Relaxed surfaces of Li2KVTe4 (I-42m)

Miller indices refer to the conventional cell with roughly a = 7.5 Å, c = 9.1 Å. A slab's termination, or an adsorbate's site, needn't be the most stable one. Unless it was free, the lattice is the bulk crystal's, which may come from another functional.

A (110) slab (3 K, 6 Li, 12 Te and 3 V atoms), relaxed in r2SCAN+rVV10:
24
Lattice="6.9722 0 0 -1.1168 6.8822 0 0 0 31.4908" pbc="T T F"
Te 1.223 1.016 8.431
Li 5.89 2.351 8.762
Te 4.605 0.521 10.346
V 0.1 0.058 10.407
Te -0.671 4.461 10.443
K 2.729 3.687 10.502
Te 1.024 1.1 12.498
Li 3.669 0.257 13.057
Li 6.384 3.427 13.117
Te 3.861 4.688 13.695
K 0.138 0.043 15.745
Te 3.716 1.185 15.745
V 2.969 3.573 15.745
Te 0.478 3.713 15.745
Te 3.861 4.688 17.796
Li 3.669 0.257 18.434
Li 6.384 3.427 18.373
Te 1.024 1.1 18.992
K 2.729 3.687 20.988
Te -0.671 4.461 21.048
V 0.1 0.058 21.084
Te 4.605 0.521 21.145
Li 5.89 2.351 22.729
Te 1.223 1.016 23.06

A (001) slab (6 K, 12 Li, 24 Te and 6 V atoms), relaxed in r2SCAN+rVV10 with the first 20 atoms held:
48
Lattice="7.5099 0 0 0 15.0197 0 0 0 29.114" pbc="T T F"
Li 3.755 0 12.298
Li 0 3.755 12.298
Li 3.755 7.51 12.298
Li 0 11.265 12.298
Te 6.057 1.453 13.136
Te 1.453 6.057 13.136
Te 6.057 8.963 13.136
Te 1.453 13.567 13.136
V 0 0 14.557
K 3.755 3.755 14.557
V 0 7.51 14.557
K 3.755 11.265 14.557
Te 1.453 1.453 15.978
Te 6.057 6.057 15.978
Te 1.453 8.963 15.978
Te 6.057 13.567 15.978
Li 3.755 0 16.816
Li 0 3.755 16.816
Li 3.755 7.51 16.816
Li 0 11.265 16.816
Te 4.821 1.835 8.473
Te 2.098 12.476 8.478
Te 1.795 4.686 8.6
Te 5.007 9.672 8.689
Li 6.63 3.865 8.95
Li 4.122 14.18 9.045
V 3.518 3.473 9.89
V 3.635 11.203 9.953
K 0.116 7.67 10.083
K 0.147 14.975 10.128
Te 5.155 5.098 10.983
Te 5.182 12.813 11.235
Te 2.316 9.846 11.633
Te 2.298 2.253 11.678
Te 2.298 12.767 17.436
Te 2.316 5.174 17.481
Te 5.182 2.206 17.879
Te 5.155 9.921 18.131
K 0.147 0.045 18.986
K 0.116 7.35 19.031
V 3.635 3.817 19.161
V 3.518 11.547 19.224
Li 4.122 0.84 20.069
Li 6.63 11.155 20.164
Te 5.007 5.347 20.425
Te 1.795 10.334 20.514
Te 2.098 2.543 20.636
Te 4.821 13.185 20.641

A (301) slab (5 K, 10 Li, 20 Te and 5 V atoms), relaxed in r2SCAN+rVV10 with the first 15 atoms held:
40
Lattice="7.5099 0 0 3.7549 14.0645 0 0 0 28.7689" pbc="T T F"
Te 2.302 4.719 12.605
Li 3.755 13.234 12.575
Te 8.963 9.3 12.993
K 3.755 1.347 13.178
Te 5.208 7.458 13.364
Li 7.51 3.524 13.781
Te 6.057 12.039 13.752
V 3.755 5.701 14.384
Li 7.51 7.878 14.988
Te 9.812 13.427 15.017
Te 5.208 3.943 15.405
K 3.755 10.055 15.591
Te 1.453 2.101 15.776
Te 2.302 6.682 16.164
Li 7.51 12.232 16.194
Te 6.393 1.318 7.431
Te 1.21 4.465 8.295
K 4.22 12.475 8.499
V 7.58 2.506 9.237
Li 4.678 1.02 9.595
Te 6.148 10.019 10.117
Li 3.043 3.596 10.231
Te 1.815 0.986 10.334
K 7.426 6.641 10.801
Te 9.11 12.72 10.914
Te 5.883 3.213 11
V 7.535 11.041 11.933
Li 4.293 9.772 12.172
Li 4.209 1.657 16.719
V 7.517 0.353 16.851
Te 5.902 7.729 17.309
Te 5.315 12.722 17.776
K 7.523 4.622 18.098
Te 8.835 10.551 18.125
Te 6.127 1.241 18.691
Li 3.333 8.402 18.982
V 7.179 8.863 19.143
Li 3.498 11.62 19.51
Te 8.561 7.224 20.346
Te 5.404 9.818 20.61

A (101) slab (6 K, 12 Li, 24 Te and 6 V atoms), relaxed in r2SCAN+rVV10 with the first 26 atoms held:
48
Lattice="6.9722 0 0 1.1168 12.6554 0 0 0 32.8867" pbc="T T F"
Li 4.603 5.971 12.112
Li 1.675 12.299 12.112
Te 3.124 0.735 12.693
Te 7.168 7.063 12.693
K 1.117 3.743 13.556
K 5.161 10.07 13.556
Te 4.517 4.301 14.418
Te 1.589 10.629 14.418
Li 4.603 1.514 14.999
Li 1.675 7.842 14.999
Te 0.196 1.599 16.234
Te 4.241 7.927 16.234
V 5.161 5.614 16.443
V 2.234 11.942 16.443
Te 0.675 5.749 16.653
Te 4.719 12.077 16.653
Li 1.675 3.386 17.887
Li 5.72 9.713 17.887
Te 4.241 4.478 18.469
Te 1.313 10.806 18.469
K 5.161 1.157 19.331
K 2.234 7.485 19.331
Te 1.589 1.716 20.193
Te 5.634 8.044 20.193
Li 5.72 5.257 20.775
Li 2.792 11.585 20.775
K 6.809 0.326 8.017
Te 3.329 0.703 8.553
Te 7.516 7.109 8.613
Li 4.493 11.149 10.251
Li 7.334 5.055 10.415
Te 3.059 4.246 10.486
Te 7.213 10.631 10.483
V 3.971 1.958 10.634
V 1.157 8.287 10.652
Te 3.645 8.436 10.815
Te 6.458 2.238 10.858
Te 5.575 11.748 22.01
Te 1.405 5.363 22.091
V 6.373 9.379 22.229
V 2.311 3.043 22.264
Te 4.779 3.232 22.421
Te 1.904 9.483 22.376
Li 6.583 1.13 22.467
Li 3.566 7.211 22.661
Te 1.462 1.927 24.311
Te 5.546 8.325 24.297
K 3.677 11.281 24.821

A (310) slab (5 K, 10 Li, 20 Te and 5 V atoms), relaxed in r2SCAN+rVV10 with the first 14 atoms held:
40
Lattice="9.036 0 0 -4.518 11.8741 0 0 0 28.7351" pbc="T T F"
Te 1.421 6.206 12.53
Te 3.097 10.036 12.912
Li 2.259 3.562 13.18
Li 6.777 3.562 13.18
Te -1.421 8.962 13.449
Te 1.421 0.919 13.831
V 0 7.124 14.368
K 4.518 7.124 14.368
Te 5.939 1.456 14.904
Te -1.421 5.287 15.286
Li -2.259 10.687 15.555
Li 2.259 10.687 15.555
Te 3.097 4.213 15.823
Te 1.421 8.043 16.205
Te 5.847 4.524 7.599
Te 2.637 6.743 8.47
Li 5.504 2.374 9.168
V 4.296 5.181 9.398
K -0.194 4.914 9.597
Te -3.184 11.278 10.083
Te 3.198 3.128 10.434
Li 3.101 7.719 10.999
Te 7.464 1.919 11.079
Te 5.664 6.296 11.229
Li -3.372 9.039 11.592
K 4.43 0.024 12.015
V 8.975 0.101 11.964
V 4.502 2.326 16.768
K -0.015 2.287 16.888
Li 5.645 5.361 17.095
Te 5.625 8.084 17.441
Te 3.111 0.448 17.702
Li 3.094 6.628 17.828
Te 3.012 11.147 18.23
Te 5.946 3.198 18.622
K -0.373 8.871 19.116
Li 5.44 0.622 19.235
V 4.287 9.215 19.304
Te 2.747 7.601 20.371
Te -3.203 10.119 20.922
